Relaxed point defects in Bi2Se3O10 (C2/c)

Each is one defect in a periodic cell, named by the atoms that it adds and removes. Nearby atoms may have rearranged, and its site needn't be the most stable one. Unless it was free, the lattice is the bulk crystal's, which may come from another functional.

O in place of one Se atom (Bi12O61Se17, charge -3, atomic moments summing to 0.9 μB), loosely relaxed in r2SCAN:
90
Lattice="-4.8414 3.7838 -7.4423 3.1583 -7.5676 -7.4482 -7.9997 -11.3514 0.0059" pbc="T T T"
O -7.714 -11.733 -13.16
O -4.42 -8.592 -13.189
Se -2.541 -4.548 -13.029
O -1.178 -3.676 -12.733
Bi -6.104 -10.368 -12.248
O -5.916 -5.701 -12.083
O -5.724 -13.386 -11.972
O -6.638 -8.119 -11.6
O -2.831 -5.354 -11.61
Se -5.412 -6.984 -11.052
O -0.037 -6.754 -11.134
O -8.174 -13.114 -11.026
Se -5.37 -14.554 -10.77
O -3.766 -2.174 -10.782
O -7.688 -10.421 -10.678
O -4.025 -9.299 -10.332
O -9.111 -13.519 -10.116
Bi -8.813 -8.701 -10.067
Bi -0.85 -4.893 -10.066
O -5.273 -11.547 -9.664
O -5.402 -3.843 -9.712
O -6.078 -6.64 -9.52
O -6.279 -14.058 -9.441
Se -4.031 -2.989 -9.366
Se -4.127 -10.451 -9.176
O -1.93 -6.674 -9.225
Bi -7.552 -12.024 -9.086
O -9.809 -10.481 -9.112
O -2.679 -11.213 -8.919
O -2.802 -3.999 -8.886
O -10.895 -7.795 -8.795
Bi 0.671 -8.818 -8.544
Bi -7.278 -4.923 -8.544
O 0.402 -5.385 -8.277
O -7.528 -1.88 -8.327
O -7.48 -9.268 -8.212
O -4.201 -1.974 -8.073
O -4.314 -17.115 -7.901
Se -2.72 -7.111 -7.771
Se -2.732 -14.644 -7.67
O -0.109 -10.747 -7.736
O -4.48 -9.844 -7.673
O -9.521 -4.615 -7.728
Se -2.672 0.616 -7.646
O -8.032 -6.8 -7.523
O -0.228 -2.922 -7.518
O -1.673 -8.458 -7.401
Se -7.106 -15.514 -7.165
Se -6.946 -0.668 -7.233
O -1.618 -0.706 -7.208
Se -6.893 -8.085 -7.144
O -5.326 -5.542 -6.999
O -5.522 1.979 -6.861
O -2.036 -13.344 -6.754
O -5.264 -13.171 -6.812
O -10.078 -9.568 -6.561
O -2.175 -5.957 -6.643
Bi -2.362 -2.625 -6.365
Bi -2.496 -10.315 -6.249
Bi -10.357 -6.152 -6.221
O 1.011 -7.396 -6.063
O -6.938 -11.306 -5.954
O -7.034 -3.842 -6.039
O 0.164 -4.676 -5.688
O -7.523 -8.521 -5.616
Se -5.643 -4.64 -5.64
Se -5.633 -12.236 -5.537
O -3.622 -8.531 -5.479
O -3.651 -0.94 -5.524
O -4.387 -3.629 -5.274
O -4.336 -11.278 -5.065
Bi -8.767 -10.162 -4.777
Bi -0.868 -6.44 -4.832
O -1.123 -2.072 -4.56
O -5.814 -5.566 -4.278
O -5.889 -13.066 -4.11
Se -4.302 -8.134 -3.96
Se -4.299 -0.512 -4.015
O -9.614 -8.301 -3.816
O -1.666 -4.568 -3.788
O -3.194 -6.831 -3.568
Se -0.519 -3.269 -3.494
O -6.927 -9.689 -3.152
O -3.678 -1.709 -2.963
O -3.674 -9.336 -2.931
Bi -4.069 -4.965 -2.535
O -0.676 0.043 -2.175
O -1.107 -2.774 -1.975
Se -7.263 -10.538 -1.76
O -5.38 -6.495 -1.814

Po in place of one Bi atom (Bi11O60PoSe18, charge -1), loosely relaxed in r2SCAN:
90
Lattice="-4.8414 3.7838 -7.4423 3.1583 -7.5676 -7.4482 -7.9997 -11.3514 0.0059" pbc="T T T"
O -2.286 -5.023 -14.476
O -4.425 -8.466 -13.117
Se -2.622 -4.021 -13.125
O -8.452 -12.421 -12.904
O -8.394 -15.306 -12.547
Bi -5.639 -10.133 -12.327
O -5.975 -13.572 -11.976
O -6.125 -5.805 -11.953
O -2.649 -5.091 -11.774
Se -9.119 -11.92 -11.366
O -6.506 -8.32 -11.306
O -8.014 -10.597 -11.114
Se -5.439 -6.969 -10.929
Se -5.268 -14.679 -10.815
O -3.786 -2.181 -10.775
O -3.868 -9.531 -10.595
Bi -0.864 -4.871 -10.373
O -8.511 -13.09 -10.298
Bi -8.825 -8.732 -10.019
O -5.364 -11.49 -9.763
O -5.368 -3.937 -9.687
O -5.958 -14.178 -9.353
O -6.119 -6.644 -9.393
O -1.991 -6.615 -9.364
Se -4.023 -3.022 -9.366
Se -4.107 -10.523 -9.291
O -9.885 -10.515 -9.231
O -2.738 -11.369 -8.897
O -2.704 -3.932 -8.947
O -10.754 -7.874 -8.819
Bi -7.222 -12.547 -8.474
Bi -7.258 -4.934 -8.526
Bi 0.692 -8.572 -8.409
O -7.524 -9.314 -8.257
O 0.474 -5.578 -8.293
O -7.522 -1.637 -8.259
O -4.241 -2.061 -8.035
O -4.198 -17.28 -7.895
O -4.455 -9.723 -7.88
Se -2.771 -6.979 -7.902
Se -2.635 0.465 -7.725
Se -2.667 -14.521 -7.639
O -8.038 -14.411 -7.558
O -8.081 -6.825 -7.564
O -0.12 -10.524 -7.534
O -1.797 -8.388 -7.526
O -1.554 -0.876 -7.378
Se -6.954 -15.78 -7.213
O -9.514 -4.388 -7.176
Se -6.952 -0.431 -7.192
Se -6.984 -8.133 -7.143
O -5.331 -13.079 -6.896
O -5.421 -5.561 -6.902
O -2.149 -5.883 -6.739
O -2.146 -13.264 -6.583
O -9.991 -9.749 -6.649
Bi -2.511 -10.168 -6.358
Bi -2.383 -2.704 -6.346
Po -10.446 -6.498 -6.158
O 0.479 -7.818 -6.085
O -6.946 -11.283 -5.987
O -6.895 -3.628 -6.004
O -7.741 -8.528 -5.658
O 0.334 -4.822 -5.702
Se -5.634 -4.608 -5.566
O -3.584 -0.991 -5.598
Se -5.619 -12.174 -5.54
O -3.652 -8.472 -5.455
O -4.276 -3.746 -5.182
O -4.329 -11.227 -5.118
Bi -0.922 -6.482 -4.927
Bi -8.833 -10.315 -4.755
O -1.12 -2.011 -4.579
O -5.883 -13.078 -4.18
O -5.939 -5.455 -4.18
Se -4.288 -0.553 -4.086
Se -4.342 -8.086 -3.936
O -1.738 -4.466 -3.867
O -3.154 0.783 -3.762
O -3.251 -6.764 -3.567
O -9.411 -8.517 -3.54
Se -0.623 -3.198 -3.429
O -6.773 -9.762 -3.17
O -3.735 -1.702 -3.002
O -3.747 -9.259 -2.843
Bi -3.973 -4.859 -2.605
O -8.535 -11.412 -2.277
O -1.335 -2.763 -1.95
Se -7.145 -10.635 -1.818
O -5.177 -6.542 -1.712

Po in place of one Bi atom (Bi11O60PoSe18, charge -3), loosely relaxed in r2SCAN:
90
Lattice="-4.8414 3.7838 -7.4423 3.1583 -7.5676 -7.4482 -7.9997 -11.3514 0.0059" pbc="T T T"
O -2.208 -4.922 -14.461
Se -2.616 -3.986 -13.075
O -8.55 -12.406 -12.965
O -4.418 -8.497 -12.962
O -8.384 -15.24 -12.49
O -5.993 -13.531 -12.01
Bi -5.636 -10.254 -11.986
O -6.056 -5.87 -11.863
O -2.632 -5.1 -11.765
Se -9.24 -11.868 -11.452
O -8.236 -10.474 -11.318
O -6.512 -8.381 -11.121
Se -5.271 -14.634 -10.844
Se -5.435 -6.995 -10.821
O -3.793 -2.156 -10.761
O -3.829 -10.065 -10.616
O -8.56 -12.959 -10.344
Bi -0.861 -4.86 -10.321
Bi -8.835 -8.642 -10.097
O -5.959 -11.15 -9.851
O -5.383 -3.897 -9.664
O -5.9 -14.045 -9.39
O -2.086 -6.601 -9.38
Se -4.053 -11.195 -9.323
O -6.122 -6.615 -9.278
Se -4.04 -2.988 -9.348
O -9.886 -10.468 -9.233
O -2.725 -3.898 -8.928
O -2.197 -11.1 -8.804
O -10.763 -7.809 -8.824
Bi -7.234 -12.395 -8.587
Bi -7.333 -4.894 -8.561
Bi 0.75 -8.591 -8.373
O 0.46 -5.685 -8.338
O -7.647 -9.226 -8.217
O -7.515 -1.617 -8.144
O -4.252 -2.01 -8.03
O -4.246 -17.225 -7.949
O -4.357 -10.258 -7.897
Se -2.773 -7.072 -7.901
O -0.142 -3.181 -7.68
Se -2.661 0.515 -7.745
Se -2.688 -14.462 -7.612
O -1.74 -8.432 -7.577
O -8.123 -6.745 -7.508
O 0.074 -10.486 -7.357
O -1.602 -0.824 -7.362
Se 0.984 -4.449 -7.303
O -9.575 -4.401 -7.204
Se -7.043 -8.073 -7.133
Se -6.892 -0.497 -7.001
O -5.465 -13.117 -6.84
O -5.452 -5.581 -6.842
O -2.171 -5.951 -6.744
O -2.177 -13.223 -6.591
Bi -2.448 -10.389 -6.632
O -10.045 -9.7 -6.643
Bi -2.387 -2.678 -6.348
Po -10.475 -6.446 -6.178
O 0.498 -7.839 -6.066
O -6.89 -11.104 -6.003
O -6.959 -3.662 -5.971
O 0.386 -4.893 -5.75
O -7.816 -8.448 -5.636
O -3.604 -0.96 -5.595
Se -5.663 -12.123 -5.535
O -3.574 -8.585 -5.5
Se -5.659 -4.585 -5.538
O -4.305 -3.687 -5.228
O -4.273 -11.324 -5.126
Bi -0.95 -6.496 -4.933
Bi -8.843 -10.266 -4.777
O -1.07 -1.965 -4.634
O -6.034 -12.923 -4.133
O -5.918 -5.398 -4.116
Se -4.268 -0.549 -4.062
Se -4.259 -8.177 -4.004
O -1.665 -4.422 -3.978
O -3.179 0.834 -3.777
O -9.422 -8.474 -3.5
O -3.158 -6.93 -3.522
Se -0.57 -3.17 -3.492
O -6.801 -9.739 -3.212
O -3.62 -1.671 -3.02
O -3.767 -9.384 -2.843
Bi -3.964 -4.815 -2.468
O -8.537 -11.41 -2.3
O -1.282 -2.778 -1.997
Se -7.166 -10.598 -1.849
O -5.186 -6.507 -1.71

Po in place of one Bi atom (Bi11O60PoSe18, charge -2, atomic moments summing to 0.8 μB), loosely relaxed in r2SCAN:
90
Lattice="-4.8414 3.7838 -7.4423 3.1583 -7.5676 -7.4482 -7.9997 -11.3514 0.0059" pbc="T T T"
O -2.233 -4.965 -14.471
Se -2.613 -4.003 -13.098
O -4.443 -8.472 -13.033
O -8.516 -12.418 -12.937
O -8.393 -15.284 -12.524
Bi -5.628 -10.184 -12.146
O -5.991 -13.547 -12
O -6.107 -5.87 -11.907
O -2.638 -5.104 -11.776
Se -9.19 -11.901 -11.409
O -8.148 -10.529 -11.233
O -6.507 -8.373 -11.173
Se -5.441 -6.99 -10.863
O -3.794 -2.163 -10.757
O -3.845 -9.832 -10.613
O -8.527 -13.028 -10.325
Bi -0.873 -4.875 -10.348
Bi -8.837 -8.692 -10.05
O -5.823 -11.219 -9.832
O -5.376 -3.928 -9.682
O -5.849 -14.067 -9.378
O -2.059 -6.606 -9.379
Se -4.039 -3.01 -9.352
Se -4.1 -10.89 -9.308
O -6.125 -6.627 -9.322
O -9.896 -10.498 -9.234
O -2.718 -3.915 -8.938
O -2.353 -11.17 -8.799
O -10.752 -7.829 -8.807
Bi -7.241 -12.505 -8.518
Bi -7.302 -4.912 -8.545
Bi 0.742 -8.582 -8.383
O 0.468 -5.671 -8.335
O -7.61 -9.263 -8.224
O -7.529 -1.638 -8.191
O -4.265 -2.056 -8.018
O -4.236 -17.248 -7.925
O -4.398 -10.006 -7.884
Se -2.779 -7.027 -7.901
O -0.078 -3.163 -7.674
Se -2.654 0.472 -7.736
Se -2.688 -14.485 -7.607
O -1.766 -8.408 -7.563
O -0.022 -10.511 -7.457
O -8.107 -6.773 -7.528
O -1.587 -0.875 -7.381
Se -6.968 -15.822 -7.287
O -9.554 -4.397 -7.198
Se -7.026 -8.099 -7.131
Se -6.929 -0.471 -7.091
O -5.419 -13.097 -6.857
O -5.461 -5.581 -6.826
O -2.157 -5.917 -6.747
O -2.153 -13.254 -6.564
O -10.024 -9.75 -6.641
Bi -2.492 -10.263 -6.504
Bi -2.397 -2.698 -6.33
Po -10.47 -6.477 -6.172
O 0.491 -7.837 -6.071
O -6.908 -11.156 -5.995
O -6.93 -3.619 -5.989
O 0.388 -4.871 -5.749
O -7.798 -8.474 -5.639
O -3.603 -0.983 -5.593
Se -5.649 -12.132 -5.531
O -3.608 -8.527 -5.482
Se -5.663 -4.578 -5.528
O -4.295 -3.714 -5.193
O -4.283 -11.289 -5.127
Bi -0.922 -6.487 -4.939
Bi -8.841 -10.284 -4.758
O -1.081 -1.97 -4.619
O -5.984 -12.968 -4.143
O -5.968 -5.367 -4.101
Se -4.282 -0.56 -4.064
Se -4.301 -8.127 -3.977
O -1.681 -4.427 -3.957
O -3.168 0.798 -3.761
O -9.421 -8.487 -3.499
O -3.218 -6.84 -3.542
Se -0.579 -3.173 -3.476
Se -8.416 -7.086 -3.402
O -6.786 -9.752 -3.19
O -3.665 -1.693 -3.007
O -3.764 -9.315 -2.842
Bi -3.985 -4.836 -2.525
O -8.529 -11.419 -2.294
O -1.29 -2.771 -1.985
Se -7.155 -10.616 -1.83
O -5.216 -6.504 -1.702

Po in place of one Bi atom (Bi11O60PoSe18, atomic moments summing to 0.8 μB), loosely relaxed in r2SCAN:
90
Lattice="-4.8414 3.7838 -7.4423 3.1583 -7.5676 -7.4482 -7.9997 -11.3514 0.0059" pbc="T T T"
O -4.453 -8.482 -13.122
Se -2.491 -4.268 -13.109
O -8.493 -12.381 -12.921
O -8.639 -15.213 -12.598
Bi -5.633 -10.151 -12.292
O -6.067 -13.505 -12.006
O -6.06 -5.814 -11.967
O -2.645 -5.238 -11.732
Se -9.148 -11.904 -11.357
O -6.496 -8.327 -11.289
O -8.032 -10.596 -11.09
Se -5.358 -14.642 -10.88
Se -5.424 -6.981 -10.91
O -3.822 -9.599 -10.651
O -3.78 -2.165 -10.749
O -8.553 -13.076 -10.295
Bi -0.861 -4.915 -10.194
Bi -8.82 -8.712 -10.03
O -5.384 -11.459 -9.734
O -5.365 -3.934 -9.701
O -6.018 -14.177 -9.393
O -6.137 -6.638 -9.391
Se -4.08 -10.531 -9.304
O -2.021 -6.617 -9.296
Se -4.034 -3.011 -9.344
O -9.945 -10.454 -9.211
O -2.748 -11.427 -8.897
O -2.715 -3.915 -8.913
O -10.703 -7.739 -8.814
Bi -7.24 -12.523 -8.478
Bi 0.711 -8.645 -8.484
Bi -7.255 -4.923 -8.548
O 0.46 -5.55 -8.301
O -7.538 -1.664 -8.263
O -7.551 -9.28 -8.242
O -4.272 -2.057 -8.011
O -4.37 -9.656 -7.927
O -4.287 -17.315 -7.83
Se -2.747 -6.993 -7.801
Se -2.728 -14.521 -7.67
Se -2.668 0.5 -7.709
O -8.06 -14.399 -7.561
O -0.097 -10.535 -7.538
O -8.087 -6.783 -7.517
O -1.698 -8.352 -7.422
O -1.57 -0.826 -7.348
Se -6.96 -15.743 -7.212
O -9.639 -4.494 -7.233
Se -6.953 -0.471 -7.192
Se -6.988 -8.104 -7.136
O -5.379 2.319 -7.007
O -5.366 -13.087 -6.903
O -5.386 -5.507 -6.948
O -2.134 -5.85 -6.687
O -2.145 -13.333 -6.594
O -10.051 -9.692 -6.623
Bi -2.476 -10.173 -6.351
Bi -2.412 -2.678 -6.338
Po -10.483 -6.395 -6.248
O 0.661 -7.71 -6.1
O -6.951 -11.262 -5.994
O -6.951 -3.677 -6.005
O 0.36 -4.799 -5.699
O -7.714 -8.522 -5.644
Se -5.64 -4.603 -5.584
Se -5.631 -12.167 -5.55
O -3.631 -8.485 -5.468
O -3.578 -0.962 -5.544
O -4.319 -3.692 -5.176
O -4.325 -11.235 -5.146
Bi -0.875 -6.465 -4.893
Bi -8.851 -10.274 -4.797
O -1.125 -2.035 -4.569
O -5.897 -13.052 -4.177
O -5.916 -5.495 -4.219
Se -4.327 -8.105 -3.95
Se -4.292 -0.547 -4.037
O -1.71 -4.508 -3.88
O -9.553 -8.441 -3.686
O -3.164 0.774 -3.677
O -3.221 -6.793 -3.563
Se -0.595 -3.226 -3.453
O -6.877 -9.637 -3.109
O -3.736 -9.29 -2.871
O -3.736 -1.71 -2.948
Bi -3.981 -4.898 -2.617
O -8.5 -11.463 -2.262
O -1.315 -2.813 -1.965
Se -7.171 -10.598 -1.802
O -5.17 -6.59 -1.719

Po in place of one Bi atom (Bi23O120PoSe36, charge +1), relaxed in r2SCAN:
180
Lattice="-4.8414 11.3514 -7.4423 -4.8414 -11.3514 -7.4423 -15.9993 0 0.0118" pbc="T T T"
Po -23.304 1.252 -13.801
O -11.726 0.155 -13.452
O -20.552 -0.953 -13.096
Se -10.415 -0.775 -13.067
O -8.428 2.817 -12.958
O -16.424 -0.947 -12.917
O -9.065 0.135 -12.683
Bi -21.69 -2.685 -12.267
Bi -13.67 1.151 -12.271
O -22.077 1.684 -12.067
O -13.96 -2.052 -11.993
O -10.659 -1.657 -11.69
O -18.751 2.065 -11.659
Se -9.136 -4.335 -11.416
Se -17.127 -0.548 -11.413
Se -9.146 3.237 -11.402
O -14.505 -4.546 -11.29
O -22.515 -0.805 -11.27
O -14.5 3.009 -11.289
O -8.039 4.538 -11.071
O -8.017 -3.03 -11.026
O -16.015 0.767 -11.034
Se -13.386 -3.235 -10.908
Se -21.429 0.51 -10.939
Se -13.391 4.329 -10.91
O -11.806 -5.864 -10.673
O -19.808 -2.06 -10.663
O -11.781 1.722 -10.665
O -19.805 5.484 -10.671
O -8.557 -5.521 -10.336
O -16.546 -1.731 -10.329
O -8.573 2.062 -10.338
O -16.558 5.837 -10.328
Bi -16.836 -4.909 -10.067
Bi -16.839 2.635 -10.054
Bi -8.86 6.434 -10.058
Bi -8.84 -1.163 -10.031
O -13.382 -7.681 -9.714
O -21.373 -3.882 -9.705
O -13.362 -0.094 -9.712
O -21.384 3.67 -9.722
O -13.37 7.469 -9.709
O -22.115 0.956 -9.455
O -22.081 -6.614 -9.397
O -14.086 -2.834 -9.404
O -14.094 4.726 -9.405
Se -12.059 -6.762 -9.304
Se -20.055 -2.964 -9.296
Se -12.041 0.819 -9.301
Se -20.062 4.581 -9.3
Se -12.049 8.384 -9.302
O -18.028 -6.618 -9.176
O -10.025 -2.838 -9.2
O -18.004 0.943 -9.192
O -10 4.716 -9.213
O -18.023 8.526 -9.19
O -10.742 -7.678 -8.894
O -18.734 -3.883 -8.89
O -10.723 -0.097 -8.886
O -18.741 3.67 -8.891
O -10.727 7.465 -8.894
Bi -15.245 -8.704 -8.555
Bi -7.267 -4.926 -8.556
Bi -15.254 -1.141 -8.547
Bi -7.259 2.643 -8.514
Bi -15.26 6.416 -8.549
O -7.542 -9.291 -8.278
O -15.564 -5.51 -8.271
O -7.546 -1.74 -8.255
O -15.553 2.054 -8.266
O -7.554 5.841 -8.283
O -15.583 9.656 -8.241
O -20.27 -9.64 -7.877
O -12.317 -5.856 -7.943
O -20.305 -2.062 -7.93
O -12.297 1.722 -7.936
O -20.32 5.488 -7.941
O -12.3 9.287 -7.937
Se -10.705 -10.803 -7.689
Se -18.776 -6.968 -7.701
Se -10.719 -3.239 -7.688
Se -18.708 0.544 -7.69
Se -10.707 4.324 -7.704
Se -18.72 8.116 -7.687
O -8.088 -6.799 -7.577
O -16.084 -3.016 -7.574
O -8.073 0.763 -7.573
O -16.086 4.55 -7.564
O -8.082 8.337 -7.574
O -16.145 -10.543 -7.499
O -17.675 -8.369 -7.309
O -9.606 -4.552 -7.314
O -17.596 -0.765 -7.302
O -9.593 3.011 -7.32
O -17.601 6.807 -7.304
O -9.586 10.589 -7.306
Se -6.971 -8.106 -7.192
Se -14.971 -4.326 -7.196
Se -6.967 -0.553 -7.175
Se -14.971 3.238 -7.184
Se -6.968 7.021 -7.199
Se -15.019 10.834 -7.149
O -5.387 2.065 -6.967
O -5.338 9.658 -6.977
O -13.392 -9.278 -6.948
O -5.375 -5.504 -6.944
O -13.385 -1.713 -6.928
O -13.377 5.846 -6.937
O -10.125 -9.618 -6.608
O -18.151 -5.847 -6.604
O -10.133 -2.056 -6.609
O -18.131 1.73 -6.603
O -10.126 5.51 -6.628
O -18.14 9.291 -6.593
Bi -10.429 -6.422 -6.333
Bi -18.423 -2.631 -6.326
Bi -10.432 1.142 -6.329
Bi -18.423 4.931 -6.331
Bi -10.419 8.716 -6.331
O -14.975 -7.474 -5.99
O -6.952 -3.685 -5.992
O -14.953 0.116 -5.982
O -6.961 3.872 -6.011
O -14.95 7.67 -5.988
O -7.668 -8.504 -5.686
O -15.675 -4.719 -5.686
O -7.678 -0.941 -5.675
O -15.671 2.839 -5.676
O -7.667 6.619 -5.693
Se -13.647 -8.381 -5.577
Se -5.632 -4.599 -5.581
Se -13.638 -0.802 -5.568
Se -5.637 2.962 -5.591
Se -13.631 6.752 -5.575
O -11.595 -4.731 -5.473
O -3.594 -0.944 -5.48
O -11.582 2.848 -5.474
O -3.593 6.618 -5.479
O -12.329 -7.464 -5.169
O -4.312 -3.685 -5.169
O -12.313 0.111 -5.163
O -4.317 3.875 -5.186
O -12.309 7.665 -5.163
Bi -16.811 -6.393 -4.801
Bi -8.839 -2.646 -4.825
Bi -16.85 1.154 -4.832
Bi -8.84 4.934 -4.833
O -9.133 -5.842 -4.549
O -17.132 -2.049 -4.539
O -9.143 1.72 -4.533
O -17.132 5.519 -4.546
O -5.886 -5.503 -4.215
O -13.894 -1.693 -4.194
O -5.891 2.055 -4.232
O -13.888 5.857 -4.205
Se -12.296 -4.331 -3.968
Se -4.295 -0.544 -3.975
Se -12.296 3.244 -3.974
O -17.662 -4.545 -3.835
O -9.668 -0.779 -3.832
O -17.662 3.023 -3.839
O -11.179 -3.019 -3.584
O -3.175 0.762 -3.59
O -11.188 4.56 -3.583
Se -16.547 -3.229 -3.456
Se -16.547 4.335 -3.463
Se -8.571 0.541 -3.445
O -6.953 -2.07 -3.228
O -14.932 1.738 -3.172
O -3.718 -1.733 -2.894
O -11.72 2.068 -2.883
Bi -11.995 -1.149 -2.619
Bi -4.001 2.639 -2.614
O -16.501 -0.097 -2.221
O -17.251 -2.827 -1.956
O -9.3 0.932 -1.942
Se -15.184 0.814 -1.832
O -5.159 0.944 -1.752
O -13.854 -0.067 -1.376
Bi -2.437 -1.147 -1.112

Po in place of one Bi atom (Bi11O60PoSe18, charge +1), loosely relaxed in HSE06:
90
Lattice="-4.8414 3.7838 -7.4423 3.1583 -7.5676 -7.4482 -7.9997 -11.3514 0.0059" pbc="T T T"
O -4.498 -8.5 -13.15
Se -2.412 -4.571 -13.068
O -8.438 -12.333 -12.937
O -9.063 -15.021 -12.724
Bi -5.607 -10.153 -12.254
O -6.081 -13.473 -12.1
O -5.987 -5.855 -11.978
O -2.638 -5.441 -11.695
Se -9.144 -11.912 -11.392
O -6.48 -8.332 -11.267
O -8.064 -10.609 -11.071
Se -5.428 -14.621 -10.976
O -0.023 -6.822 -11.028
Se -5.406 -7.013 -10.896
O -3.813 -9.637 -10.663
O -3.808 -2.08 -10.657
O -8.558 -13.067 -10.334
Bi -8.869 -8.741 -10.058
Bi -0.861 -4.974 -10.028
O -5.384 -11.43 -9.697
O -5.367 -3.889 -9.693
O -6.075 -14.167 -9.491
O -6.122 -6.627 -9.399
Se -4.059 -10.537 -9.304
Se -4.051 -2.979 -9.304
O -10.019 -10.414 -9.191
O -2.023 -6.626 -9.184
O -2.756 -11.459 -8.922
O -2.745 -3.892 -8.91
O -10.697 -7.633 -8.849
Bi 0.74 -8.748 -8.571
Bi -7.222 -4.943 -8.567
Bi -7.234 -12.533 -8.528
O -7.604 -9.242 -8.257
O 0.46 -5.519 -8.267
O -7.57 -1.705 -8.274
O -4.294 -9.628 -7.958
O -4.294 -2.072 -7.956
O -4.241 -17.198 -7.908
Se -2.755 -14.536 -7.686
Se -2.704 -7.024 -7.677
Se -2.707 0.522 -7.698
O -8.057 -14.39 -7.589
O -0.072 -10.582 -7.574
O -8.137 -6.767 -7.502
O -1.602 -8.325 -7.308
O -9.69 -4.585 -7.296
O -1.604 -0.773 -7.323
Se -6.967 -15.692 -7.195
Se -7.026 -8.081 -7.171
Se -6.974 -0.535 -7.209
O -5.36 2.07 -6.954
O -5.399 -13.086 -6.934
O -5.404 -5.503 -6.933
O -2.129 -13.428 -6.601
O -10.128 -9.659 -6.609
O -2.114 -5.851 -6.614
Po -10.48 -6.281 -6.353
Bi -2.441 -10.167 -6.326
Bi -2.456 -2.622 -6.325
O -6.948 -11.265 -5.994
O 1.13 -7.424 -5.988
O -6.95 -3.69 -5.964
O -7.695 -8.53 -5.679
O 0.341 -4.723 -5.702
Se -5.638 -12.171 -5.585
Se -5.639 -4.607 -5.576
O -3.596 -8.512 -5.459
O -3.592 -0.951 -5.46
O -4.323 -11.269 -5.2
O -4.323 -3.703 -5.186
Bi -8.85 -10.218 -4.853
Bi -0.806 -6.391 -4.843
O -1.149 -2.074 -4.554
O -5.89 -13.064 -4.229
O -5.89 -5.507 -4.226
Se -4.289 -8.116 -3.962
Se -4.285 -0.548 -3.963
O -1.65 -4.556 -3.851
O -9.651 -8.371 -3.833
O -3.2 -6.808 -3.582
Se -0.561 -3.242 -3.482
O -6.944 -9.616 -3.173
O -3.702 -9.281 -2.886
O -3.718 -1.724 -2.888
Bi -4.012 -4.953 -2.62
O -8.486 -11.442 -2.202
O -1.256 -2.84 -1.989
Se -7.178 -10.532 -1.839
O -5.185 -6.626 -1.712

Po in place of one Bi atom (Bi11O60PoSe18, atomic moments summing to 0.8 μB), loosely relaxed in HSE06:
90
Lattice="-4.8414 3.7838 -7.4423 3.1583 -7.5676 -7.4482 -7.9997 -11.3514 0.0059" pbc="T T T"
O -4.448 -8.487 -13.138
Se -2.485 -4.288 -13.11
O -8.504 -12.391 -12.901
O -8.648 -15.201 -12.636
Bi -5.614 -10.127 -12.3
O -6.087 -13.532 -12.019
O -6.064 -5.838 -11.971
O -2.639 -5.245 -11.743
Se -9.146 -11.9 -11.349
O -6.478 -8.327 -11.281
O -8.049 -10.6 -11.094
O -0.019 -6.789 -11.135
Se -5.37 -14.64 -10.895
Se -5.428 -6.986 -10.917
O -3.797 -2.162 -10.736
O -3.842 -9.596 -10.637
O -8.545 -13.054 -10.293
Bi -0.879 -4.935 -10.202
Bi -8.842 -8.743 -10.024
O -5.388 -11.442 -9.71
O -5.367 -3.916 -9.679
O -6.02 -14.171 -9.417
O -6.134 -6.634 -9.409
Se -4.087 -10.525 -9.301
O -2.021 -6.614 -9.285
Se -4.04 -3.003 -9.342
O -9.953 -10.453 -9.19
O -2.764 -11.419 -8.919
O -2.731 -3.907 -8.938
O -10.712 -7.726 -8.832
Bi -7.227 -12.553 -8.48
Bi 0.733 -8.675 -8.486
Bi -7.239 -4.952 -8.544
O 0.456 -5.528 -8.31
O -7.547 -1.652 -8.268
O -7.566 -9.259 -8.244
O -4.264 -2.048 -8.026
O -4.361 -9.648 -7.938
O -4.261 -17.307 -7.84
Se -2.738 -6.996 -7.798
Se -2.715 -14.53 -7.66
Se -2.658 0.494 -7.696
O -8.05 -14.401 -7.559
O -0.084 -10.542 -7.536
O -8.086 -6.79 -7.514
O -1.707 -8.346 -7.425
O -1.579 -0.825 -7.347
Se -6.969 -15.738 -7.225
O -9.657 -4.498 -7.224
Se -6.964 -0.476 -7.201
Se -7.001 -8.099 -7.146
O -5.384 2.31 -7
O -5.382 -13.094 -6.889
O -5.401 -5.518 -6.931
O -2.123 -5.871 -6.693
O -2.137 -13.355 -6.59
O -10.043 -9.712 -6.614
Bi -2.49 -10.147 -6.348
Bi -2.43 -2.652 -6.327
Po -10.513 -6.366 -6.232
O 0.683 -7.714 -6.077
O -6.94 -11.27 -5.97
O -6.937 -3.687 -5.979
O -7.715 -8.521 -5.662
O 0.374 -4.802 -5.718
Se -5.636 -4.611 -5.582
Se -5.631 -12.173 -5.549
O -3.581 -0.967 -5.526
O -3.628 -8.489 -5.45
O -4.327 -11.252 -5.168
O -4.318 -3.712 -5.195
Bi -0.853 -6.436 -4.909
Bi -8.834 -10.246 -4.797
O -1.13 -2.056 -4.572
O -5.885 -13.054 -4.188
O -5.901 -5.501 -4.229
Se -4.275 -0.542 -4.026
Se -4.316 -8.101 -3.944
O -1.69 -4.512 -3.872
O -9.546 -8.429 -3.691
O -3.233 -6.793 -3.572
Se -0.604 -3.23 -3.46
O -6.882 -9.627 -3.097
O -3.724 -9.264 -2.866
O -3.724 -1.686 -2.939
Bi -4 -4.923 -2.609
O -8.492 -11.443 -2.234
O -1.303 -2.811 -1.977
Se -7.167 -10.583 -1.803
O -5.169 -6.589 -1.701
